Relaxed surfaces of BaSr2La9Cu6N12 (Amm2)

Miller indices refer to the conventional cell with roughly a = 16.2 Å, b = 5.4 Å, c = 12.2 Å. A slab's termination, or an adsorbate's site, needn't be the most stable one. Unless it was free, the lattice is the bulk crystal's, which may come from another functional.

A (100) slab with BaCuLaN2 beyond the crystal's formula (Ba2Cu7La10N14Sr2), relaxed in r2SCAN:
35
Lattice="5.3997 0 0 2.6998 6.0973 0 0 0 31.9936" pbc="T T F"
Ba 5.4 4.274 7.669
N 5.4 1.739 8.137
La 2.7 1.886 8.084
N 2.7 4.119 8.123
Cu 2.7 6.015 8.069
Cu 2.7 0.039 10.616
N 2.7 1.935 10.556
N 5.4 4.284 10.608
La 2.7 4.355 10.637
La 5.4 1.924 10.662
N 5.4 1.822 13.341
La 2.7 1.882 13.332
N 2.7 4.197 13.329
Sr 5.4 4.35 13.324
Cu 2.7 6.074 13.331
Cu 2.7 0.051 15.997
N 2.7 1.944 15.997
La 5.4 1.906 15.997
La 2.7 4.338 15.997
N 5.4 4.28 15.997
N 5.4 1.822 18.653
La 2.7 1.882 18.662
N 2.7 4.197 18.664
Sr 5.4 4.35 18.67
Cu 2.7 6.074 18.662
La 5.4 1.924 21.332
Cu 2.7 0.039 21.378
N 2.7 1.935 21.437
N 5.4 4.284 21.385
La 2.7 4.355 21.357
N 5.4 1.739 23.857
La 2.7 1.886 23.91
N 2.7 4.119 23.871
Cu 2.7 6.015 23.925
Ba 5.4 4.274 24.324

A (100) slab with Ba3Cu4La7N10Sr2 beyond the crystal's formula (Ba6Cu22La34N46Sr8), relaxed in r2SCAN:
116
Lattice="6.6683 0 0 2.2959 9.8746 0 0 0 48.1872" pbc="T T F"
Ba 4.778 2.678 7.944
Ba 3.084 6.705 7.939
N 4.323 4.862 8.946
N 3.824 1.669 10.546
N 1.636 6.666 10.494
La 6.064 5.61 10.584
La 1.673 0.771 10.688
La 2.754 4.209 10.745
La 7.182 9.057 10.706
Cu 5.555 2.373 10.786
N 7.232 3.182 10.844
Cu 3.318 7.474 10.768
N 5.057 8.167 10.814
N 1.581 0.697 13.197
N 7.148 9.066 13.228
Sr 3.873 1.714 13.331
N 2.653 4.137 13.348
Cu 4.365 4.895 13.326
N 6.045 5.634 13.26
Sr 1.66 6.647 13.312
La 4.993 8.104 13.345
Cu 8.858 9.821 13.271
La 7.174 3.192 13.366
La 1.648 0.731 16.022
N 3.819 1.685 15.976
Cu 5.531 2.444 16.007
N 7.263 3.213 16.043
La 2.784 4.19 16.012
La 6.131 5.67 16.026
N 1.627 6.644 15.972
Cu 3.34 7.395 15.995
N 5.076 8.157 16.025
La 7.265 9.123 16.011
N 1.584 0.699 18.641
Sr 3.884 1.723 18.663
La 7.213 3.196 18.691
N 2.668 4.138 18.685
Cu 4.38 4.895 18.679
N 6.064 5.64 18.652
Sr 1.699 6.661 18.664
La 5.026 8.133 18.685
N 7.152 9.076 18.665
Cu 8.863 9.832 18.669
N 3.839 1.704 21.28
Cu 5.557 2.462 21.315
La 2.793 4.192 21.34
N 1.652 6.646 21.28
Cu 3.37 7.402 21.313
La 7.275 9.13 21.338
La 1.682 0.746 21.379
N 7.285 3.225 21.375
La 6.164 5.685 21.38
N 5.099 8.165 21.371
N 1.588 0.701 24.094
Ba 4.029 1.786 24.094
La 7.259 3.216 24.094
N 2.67 4.138 24.094
Cu 4.396 4.902 24.094
N 6.069 5.64 24.094
Ba 1.843 6.724 24.094
La 5.074 8.154 24.094
N 7.153 9.076 24.094
Cu 8.878 9.838 24.094
La 1.682 0.746 26.808
N 7.285 3.225 26.812
La 2.793 4.192 26.847
La 6.164 5.685 26.808
N 5.099 8.165 26.817
La 7.275 9.13 26.849
N 3.839 1.704 26.907
Cu 5.557 2.462 26.872
N 1.652 6.646 26.907
Cu 3.37 7.402 26.874
N 1.584 0.699 29.546
Sr 3.884 1.723 29.524
La 7.213 3.196 29.497
N 2.668 4.138 29.503
Cu 4.38 4.895 29.508
N 6.064 5.64 29.535
Sr 1.699 6.661 29.523
La 5.026 8.133 29.502
N 7.152 9.076 29.522
Cu 8.863 9.832 29.518
N 7.263 3.213 32.144
La 1.648 0.731 32.165
N 3.819 1.685 32.211
Cu 5.531 2.444 32.18
La 2.784 4.19 32.176
La 6.131 5.67 32.161
N 1.627 6.644 32.215
Cu 3.34 7.395 32.192
N 5.076 8.157 32.162
La 7.265 9.123 32.176
La 7.174 3.192 34.822
N 2.653 4.137 34.839
La 4.993 8.104 34.842
Sr 3.873 1.714 34.856
Cu 4.365 4.895 34.861
N 6.045 5.634 34.927
Sr 1.66 6.647 34.875
Cu 8.858 9.821 34.916
N 1.581 0.697 34.99
N 7.148 9.066 34.96
N 7.232 3.182 37.343
Cu 5.555 2.373 37.401
La 2.754 4.209 37.442
Cu 3.318 7.474 37.419
N 5.057 8.167 37.374
La 1.673 0.771 37.499
La 7.182 9.057 37.481
N 3.824 1.669 37.641
La 6.064 5.61 37.603
N 1.636 6.666 37.694
N 4.323 4.862 39.241
Ba 4.778 2.678 40.244
Ba 3.084 6.705 40.248

A (100) slab with Ba2La2N4 beyond the crystal's formula (Ba6Cu24La38N52Sr8), relaxed in r2SCAN:
128
Lattice="6.6683 0 0 2.2959 9.8746 0 0 0 48.1872" pbc="T T F"
Ba 3.787 1.685 7.634
Ba 1.676 6.636 7.687
Cu 8.791 9.807 8.032
N 1.475 0.66 8.136
N 2.64 4.107 8.127
Cu 4.369 4.876 8.05
La 5.042 8.125 8.118
N 7.06 9.043 8.105
La 7.233 3.216 8.249
N 6.023 5.603 8.196
N 3.69 1.606 10.603
N 0.841 3.342 10.605
La 3.005 4.118 10.622
N 1.729 6.704 10.611
Cu 3.411 7.42 10.633
N 5.14 8.183 10.583
La 7.271 9.271 10.616
La 1.644 0.77 10.686
La 6.316 5.716 10.699
Sr 3.956 1.745 13.29
La 7.322 3.244 13.292
N 2.762 4.163 13.347
N 6.155 5.66 13.346
Sr 1.797 6.707 13.312
La 5.1 8.161 13.336
N 7.203 9.109 13.334
N 1.632 0.731 13.378
Cu 4.47 4.926 13.363
Cu 8.916 9.857 13.368
La 1.739 0.778 16.001
N 3.911 1.733 15.975
Cu 5.621 2.49 15.974
N 7.352 3.255 15.977
La 2.872 4.22 15.996
La 6.233 5.703 16.006
N 1.724 6.674 15.985
Cu 3.434 7.425 15.986
N 5.164 8.187 15.986
La 7.343 9.161 16.003
N 1.663 0.734 18.683
Sr 3.969 1.758 18.661
La 7.3 3.23 18.683
N 2.75 4.17 18.678
Cu 4.464 4.927 18.681
N 6.147 5.668 18.678
Sr 1.783 6.694 18.663
La 5.11 8.169 18.683
N 7.23 9.109 18.676
Cu 8.944 9.866 18.681
N 3.925 1.741 21.281
Cu 5.642 2.498 21.312
La 2.876 4.226 21.338
N 1.738 6.679 21.282
Cu 3.455 7.435 21.312
La 7.358 9.163 21.337
La 1.766 0.781 21.374
N 7.369 3.261 21.364
La 6.248 5.718 21.374
N 5.183 8.198 21.364
N 1.67 0.735 24.094
Ba 4.112 1.82 24.094
La 7.343 3.251 24.094
N 2.752 4.171 24.094
Cu 4.479 4.935 24.094
N 6.152 5.672 24.094
Ba 1.926 6.758 24.094
La 5.157 8.187 24.094
N 7.234 9.109 24.094
Cu 8.961 9.872 24.094
La 1.766 0.781 26.813
N 7.369 3.261 26.823
La 2.876 4.226 26.85
La 6.248 5.718 26.813
N 5.183 8.198 26.823
N 3.925 1.741 26.906
Cu 5.642 2.498 26.876
N 1.738 6.679 26.906
Cu 3.455 7.435 26.875
La 7.358 9.163 26.85
N 1.663 0.734 29.504
Sr 3.969 1.758 29.527
La 7.3 3.23 29.504
N 2.75 4.17 29.509
Cu 4.464 4.927 29.506
N 6.147 5.668 29.509
Sr 1.783 6.694 29.524
La 5.11 8.169 29.504
N 7.23 9.109 29.511
Cu 8.944 9.866 29.506
La 1.739 0.778 32.187
N 3.911 1.733 32.213
Cu 5.621 2.49 32.213
N 7.352 3.255 32.21
La 2.872 4.22 32.191
La 6.233 5.703 32.181
N 1.724 6.674 32.202
Cu 3.434 7.425 32.201
N 5.164 8.187 32.202
La 7.343 9.161 32.184
N 1.632 0.731 34.809
N 2.762 4.163 34.84
Cu 4.47 4.926 34.824
N 6.155 5.66 34.841
Cu 8.916 9.857 34.82
Sr 3.956 1.745 34.897
La 7.322 3.244 34.895
Sr 1.797 6.707 34.875
La 5.1 8.161 34.852
N 7.203 9.109 34.854
La 1.644 0.77 37.501
La 6.316 5.716 37.489
N 3.69 1.606 37.584
N 0.841 3.342 37.582
La 3.005 4.118 37.565
N 1.729 6.704 37.576
Cu 3.411 7.42 37.554
N 5.14 8.183 37.604
La 7.271 9.271 37.571
La 7.233 3.216 39.938
N 6.023 5.603 39.992
N 1.475 0.66 40.051
N 2.64 4.107 40.06
Cu 4.369 4.876 40.137
La 5.042 8.125 40.069
N 7.06 9.043 40.083
Cu 8.791 9.807 40.155
Ba 1.676 6.636 40.501
Ba 3.787 1.685 40.553

A (100) slab with Cu3La4N6Sr2 beyond the crystal's formula (BaCu9La13N18Sr4), relaxed in r2SCAN:
45
Lattice="5.3997 0 0 2.6998 6.0973 0 0 0 37.3565" pbc="T T F"
Sr 5.4 4.219 7.891
La 2.7 1.911 7.974
N 2.7 4.144 8.034
Cu 2.7 6.022 7.993
N 5.4 1.758 8.101
Cu 2.7 0.027 10.54
N 2.7 1.919 10.483
N 5.4 4.263 10.527
La 5.4 1.88 10.599
La 2.7 4.331 10.589
Sr 5.4 4.317 13.248
N 5.4 1.791 13.293
La 2.7 1.854 13.277
N 2.7 4.169 13.263
Cu 2.7 6.047 13.278
Cu 2.7 0.041 15.891
N 2.7 1.93 15.937
La 2.7 4.311 15.926
N 5.4 4.263 15.865
La 5.4 1.898 15.96
N 5.4 1.791 18.678
La 2.7 1.899 18.678
N 2.7 4.171 18.678
Ba 5.4 4.464 18.678
Cu 2.7 6.06 18.678
N 2.7 1.93 21.419
La 5.4 1.898 21.397
La 2.7 4.311 21.431
Cu 2.7 0.041 21.466
N 5.4 4.263 21.491
N 5.4 1.791 24.064
La 2.7 1.854 24.08
N 2.7 4.169 24.093
Sr 5.4 4.317 24.109
Cu 2.7 6.047 24.078
Cu 2.7 0.027 26.816
La 5.4 1.88 26.758
La 2.7 4.331 26.768
N 5.4 4.263 26.829
N 2.7 1.919 26.874
N 5.4 1.758 29.256
N 2.7 4.144 29.322
La 2.7 1.911 29.383
Cu 2.7 6.022 29.363
Sr 5.4 4.219 29.465

A (100) slab with BaCu5La7N10Sr2 beyond the crystal's formula (Ba2Cu11La16N22Sr4), relaxed in r2SCAN:
55
Lattice="5.3997 0 0 2.6998 6.0973 0 0 0 42.8568" pbc="T T F"
Sr 5.4 4.211 7.878
La 2.7 1.908 7.99
N 2.7 4.14 8.041
Cu 2.7 6.02 8.01
N 5.4 1.753 8.127
Cu 2.7 0.043 10.51
N 2.7 1.933 10.501
N 5.4 4.273 10.465
La 5.4 1.901 10.625
La 2.7 4.332 10.582
N 2.7 4.165 13.333
Ba 5.4 4.468 13.329
Cu 2.7 6.059 13.35
N 5.4 1.792 13.369
La 2.7 1.896 13.355
N 2.7 1.933 16.038
Cu 2.7 0.043 16.102
La 5.4 1.899 16.062
La 2.7 4.313 16.095
N 5.4 4.265 16.138
N 2.7 4.176 18.746
Cu 2.7 6.049 18.75
N 5.4 1.791 18.752
La 2.7 1.857 18.751
Sr 5.4 4.314 18.763
Cu 2.7 0.026 21.428
N 2.7 1.918 21.428
La 5.4 1.882 21.428
La 2.7 4.309 21.428
N 5.4 4.254 21.428
N 5.4 1.791 24.105
La 2.7 1.857 24.105
N 2.7 4.176 24.111
Sr 5.4 4.314 24.094
Cu 2.7 6.049 24.107
N 5.4 4.265 26.719
Cu 2.7 0.043 26.754
N 2.7 1.933 26.819
La 5.4 1.899 26.795
La 2.7 4.313 26.762
N 5.4 1.792 29.488
La 2.7 1.896 29.502
N 2.7 4.165 29.524
Ba 5.4 4.468 29.528
Cu 2.7 6.059 29.507
La 5.4 1.901 32.231
Cu 2.7 0.043 32.347
La 2.7 4.332 32.274
N 2.7 1.933 32.356
N 5.4 4.273 32.392
N 5.4 1.753 34.73
N 2.7 4.14 34.815
Cu 2.7 6.02 34.847
La 2.7 1.908 34.866
Sr 5.4 4.211 34.978
